Relaxed structures: In0.1875Al0.25Ga0.5625As/In0.125Al0.1875Ga0.6875As on AlP0.6875Sb0.3125(001)

Each layer is strained to the substrate's lattice, and an alloy is one quasirandom cell.

Bulk In0.1875Al0.25Ga0.5625As, strained in its (001) plane (4 Al, 16 As, 9 Ga and 3 In atoms), relaxed in r2SCAN+rVV10:
32
Lattice="8.037 0 0 0 8.037 0 0 0 11.5699" pbc="T T T"
Al 4.036 0.014 0.709
In 8.015 0.009 0.704
Ga 4.03 4.003 0.693
Ga 8.019 3.998 0.685
As 2.016 3.932 2.059
As 6.012 4.016 2.142
As 2.103 0.099 2.172
As 5.928 8.031 2.262
Al 6.001 2.04 3.611
Ga 2.046 2.052 3.615
In 2.041 5.998 3.62
Al 5.992 5.99 3.62
As 0.004 2.104 4.974
As 4.024 2.026 5.085
As 7.94 5.931 5.064
As 4.112 6.024 5.174
Ga 4.029 0.023 6.545
In 8.025 0.022 6.529
Ga 4.029 4.005 6.534
Ga 8.026 3.996 6.528
As 2.022 4.016 7.934
As 2.096 0 8.04
As 6.016 4.007 7.951
As 5.937 0.008 8.061
Ga 2.045 2.042 9.398
Ga 5.996 2.043 9.394
Ga 2.045 5.992 9.403
Al 5.997 5.993 9.402
As 8.027 2.092 10.738
As 4.034 2.018 10.846
As 0 5.934 10.761
As 4.023 6.018 10.87

Bulk In0.125Al0.1875Ga0.6875As, strained in its (001) plane (3 Al, 16 As, 11 Ga and 2 In atoms), relaxed in r2SCAN+rVV10:
32
Lattice="8.037 0 0 0 8.037 0 0 0 11.4648" pbc="T T T"
Ga 4.036 0.017 0.741
Ga 8.02 0.02 0.743
Ga 4.037 4.003 0.74
Ga 8.022 4.004 0.741
As 1.997 4.019 2.129
As 2.009 0.001 2.151
As 6.028 0.012 2.175
As 6.042 4.005 2.153
Al 1.99 2.024 3.552
Ga 6.042 2.023 3.563
Al 1.992 6.013 3.555
Ga 6.044 6.012 3.562
As 4.025 2.098 4.908
As 4.018 5.937 4.929
As 8.023 2.008 4.992
As 8.035 6.029 5.013
In 4.039 0.011 6.427
Ga 8.008 0.013 6.43
Ga 4.044 4.004 6.418
Ga 8.018 4.005 6.424
As 2.015 3.925 7.791
As 1.911 0.096 7.88
As 6.03 4.017 7.886
As 6.114 8.033 7.972
Al 1.995 2.03 9.331
Ga 6.044 2.024 9.345
In 1.998 6.007 9.333
Ga 6.045 6.009 9.348
As 4.017 2.011 10.749
As 0.004 2.026 10.771
As 4.109 6.027 10.831
As 7.95 6.019 10.854

A superlattice of the two layers (12 Al, 48 As, 29 Ga and 7 In atoms), relaxed in r2SCAN:
96
Lattice="8.037 0 0 0 8.037 0 0 0 34.5522" pbc="T T T"
Al 4.042 0.017 0.721
In 8.012 0.012 0.715
Ga 4.033 4.005 0.661
Ga 8.012 4.002 0.689
As 2.022 3.937 2.049
As 6.002 4.019 2.138
As 2.105 0.103 2.177
As 5.928 8.034 2.274
Al 6 2.047 3.615
Ga 2.053 2.06 3.615
In 2.046 5.998 3.621
Al 5.989 5.99 3.623
As 0.007 2.109 4.974
As 4.027 2.029 5.093
As 7.941 5.932 5.063
As 4.113 6.026 5.181
In 8.026 0.025 6.531
Ga 4.032 4.008 6.542
Ga 8.028 4 6.53
Ga 4.031 0.026 6.556
As 2.023 4.018 7.939
As 2.097 0.002 8.05
As 6.02 4.012 7.958
As 5.94 0.01 8.072
Ga 2.048 2.047 9.409
Ga 5.997 2.05 9.403
Ga 2.049 5.991 9.413
Al 5.999 5.993 9.413
As 8.028 2.094 10.747
As 0.002 5.933 10.769
As 4.037 2.028 10.863
As 4.026 6.008 10.887
Al 4.036 0.014 12.277
In 8.014 0.009 12.28
Ga 4.033 4.002 12.307
Ga 8.023 3.998 12.265
As 2.108 0.098 13.736
As 1.999 3.928 13.666
As 6.037 4.016 13.749
As 5.922 8.031 13.828
Ga 2.026 2.028 15.205
Al 6.012 2.02 15.198
In 2.027 6.014 15.205
Al 6.009 6.01 15.206
As 4.023 2.03 16.649
As 8.034 1.998 16.602
As 4.113 6.009 16.734
As 7.942 6.038 16.684
Ga 8.024 4.002 18.03
Ga 4.028 0.016 18.083
Ga 8.024 0.015 18.074
Ga 4.027 4.001 18.113
As 6.03 0.012 19.509
As 1.973 4.016 19.468
As 6.059 4.003 19.483
As 2.003 8.036 19.493
Al 1.982 2.023 20.893
Ga 6.049 2.023 20.899
Al 1.985 6.01 20.895
Ga 6.051 6.01 20.899
As 4.025 2.098 22.241
As 8.022 2.005 22.338
As 4.017 5.934 22.263
As 8.035 6.029 22.359
In 4.037 0.009 23.767
Ga 8.005 0.012 23.775
Ga 4.044 4.002 23.758
Ga 8.016 4.004 23.768
As 2.013 3.922 25.134
As 1.906 0.095 25.225
As 6.03 4.016 25.231
As 6.115 8.031 25.319
Al 1.988 2.029 26.677
Ga 6.048 2.023 26.694
In 1.99 6.004 26.677
Ga 6.051 6.006 26.698
As 0.004 2.034 28.135
As 4.014 2.004 28.082
As 4.107 6.033 28.164
As 7.952 6.007 28.218
Ga 4.035 0.016 29.548
Ga 4.033 4.003 29.519
Ga 8.022 0.018 29.56
Ga 8.02 4.003 29.6
As 2.012 0 30.966
As 6.025 0.012 30.986
As 2.04 4.018 30.952
As 5.994 4.005 30.973
Al 2.031 2.02 32.371
Ga 6.005 2.02 32.38
Al 2.03 6.016 32.375
Ga 6.004 6.015 32.381
As 8.028 2.094 33.728
As 4.027 1.992 33.813
As 0 5.939 33.751
As 4.014 6.047 33.836
